Relaxed crystal structures

AlSe (P63/mmc), relaxed in r2SCAN+rVV10:
{"group": "P6_3/mmc", "cell": {"a": 3.744, "c": 16.448}, "sites": [["Al", "4e", 0, 0, 0.1717], ["Se", "4f", "1/3", "2/3", 0.1021]]}

InS (P63/mmc), relaxed in r2SCAN:
{"group": "P6_3/mmc", "cell": {"a": 3.887, "c": 16.815}, "sites": [["In", "4e", 0, 0, 0.1667], ["S", "4f", "1/3", "2/3", 0.0975]]}
